Relaxed structures: P6/mmm LaGa2(0001) on Fm-3m SrF2(111)

1 cell of LaGa2(0001) on 1 of SrF2(111), with [2-1-10] along [10-1]; the film is strained by −4.7% and −4.7% in the plane and +4.4% along its normal. The learned potential PET-MAD placed the film on the substrate, for up to three pairs of terminations. DFT then relaxed up to 6 Å on each side of the interface, with the rest of the substrate held and the rest of the film rigid, and the same atoms of each slab alone.

The interface (12 F, 6 Ga, 3 La and 6 Sr atoms), relaxed in r2SCAN+rVV10:
27
Lattice="4.0827 0 0 -2.0414 3.5358 0 0 0 46.08" pbc="T T F"
F 0.004 0.002 7.029
Sr 2.043 1.178 7.845
F 0.004 2.357 8.683
F 2.043 1.18 10.322
Sr -0.002 2.357 11.161
F 0 0 11.998
F 0 2.357 13.664
Sr 0 0 14.498
F 2.041 1.179 15.331
F 0 0 16.998
Sr 2.041 1.179 17.831
F 0 2.357 18.665
F 2.041 1.179 20.331
Sr 0 2.357 21.158
F -2.041 3.535 21.99
F 0.001 2.355 23.646
Sr 2.042 3.533 24.483
F 2.043 1.175 25.347
La 2.044 1.171 27.877
Ga -2.033 3.524 30.02
Ga 0.01 2.344 30.284
La 2.052 1.164 32.463
Ga 0.011 2.343 34.783
Ga -2.031 3.522 34.783
La 2.059 1.162 37.039
Ga 0.012 2.331 39.154
Ga 2.053 3.51 39.154

The strained slab of P6/mmm LaGa2(0001) alone (6 Ga and 3 La atoms), relaxed in r2SCAN+rVV10:
9
Lattice="4.0827 0 0 -2.0414 3.5358 0 0 0 25.6" pbc="T T F"
La 2.061 1.159 7.14
Ga 0.007 2.344 9.174
Ga 2.046 3.523 9.501
La 2.045 1.168 11.67
Ga 0.002 2.346 13.988
Ga 2.043 3.525 13.988
La 2.05 1.165 16.244
Ga 0.003 2.334 18.359
Ga 2.044 3.513 18.359

The interface (12 F, 6 Ga, 3 La and 6 Sr atoms), relaxed in r2SCAN+rVV10:
27
Lattice="4.0827 0 0 -2.0414 3.5358 0 0 0 44.8" pbc="T T F"
F 0.004 0.002 6.508
Sr 2.043 1.178 7.324
F 0.004 2.357 8.162
F 2.043 1.18 9.801
Sr -0.002 2.357 10.64
F 0 0 11.477
F 0 2.357 13.143
Sr 0 0 13.977
F 2.041 1.179 14.81
F 0 0 16.477
Sr 2.041 1.179 17.31
F 0 2.357 18.144
F 2.041 1.179 19.811
Sr -0.001 2.357 20.64
F 0 0 21.475
F -0.001 2.357 23.127
Sr 4.082 0 23.964
F 2.041 1.178 24.719
Ga 2.05 1.17 26.925
Ga 2.041 3.532 27.387
La 0.002 2.353 29.263
Ga 2.044 1.172 31.647
Ga 2.044 3.53 31.647
La 0.011 2.351 33.913
Ga 2.047 1.169 36.257
Ga -2.036 3.528 36.292
La 0.003 2.351 38.352

The strained slab of P6/mmm LaGa2(0001) alone (6 Ga and 3 La atoms), relaxed in r2SCAN+rVV10:
9
Lattice="4.0827 0 0 -2.0414 3.5358 0 0 0 25.6" pbc="T T F"
Ga 2.044 1.169 7.18
Ga 2.038 3.53 7.18
La 0 2.349 9.281
Ga 2.039 1.171 11.637
Ga 2.039 3.528 11.637
La 0.006 2.349 13.903
Ga 2.042 1.168 16.247
Ga 2.042 3.526 16.282
La -0.002 2.35 18.342
